Cd3PAs (Pmm2)

Cd3PAs was built from Zn3PSb (Pmm2; itself a randomly generated crystal) by replacing Zn by Cd, then replacing Sb by As.

How was it computed?
We optimised the atoms and lattice with plane-wave PBEsol in VASP, keeping the symmetry. For comparison we relaxed it with the machine-learned potential PET-OMAD-S.

Computing times, on virtual CPUs of a shared server
Method | k-points | One run
PBEsol (VASP) | 9×8×6 | 3.3 min on 1 CPU
PET-OMAD-S | n/a | under 1 s on 1 CPU
One run is the wall time to compute the 5-atom cell from scratch, at fixed geometry with those k-points, plus any analysis of its bands, orbitals and charges, which differs between methods.

The density of states is a broadened average over interpolated bands, and can be 20% or more from the value at the Fermi level itself. The formation energy's elemental references include orthorhombic P.

Where are the atoms?
The crystal is orthorhombic (Pmm2). Its primitive cell in JSON:
{"lattice_angstrom": [[-4.3193, 0.0, 0.0], [0.0, -4.4102, 0.0], [0.0, 0.0, 6.3445]], "species": ["P", "Cd", "Cd", "Cd", "As"], "fractional": [[0.0, 0.5, 0.3813], [0.5, 0.5, 0.128], [0.5, 0.5, 0.6217], [0.0, 0.0, 0.1409], [0.5, 0.0, 0.8719]]}

What does the calculation predict?
Property | PBEsol | PET-OMAD-S
Formation energy (eV/atom) | 0.037 | 0.037
Volume per atom (Å³) | 24.17 | 24.14
Bulk modulus (GPa) | n/a | 55
Density of states at E_F (states/eV per atom) | 0.11 | n/a

It has no band gap in PBEsol.

What is known of its stability?
At 0 K, PET-OMAD-S finds no imaginary vibration in a supercell of 40 atoms. In PBEsol it is unstable against its elements.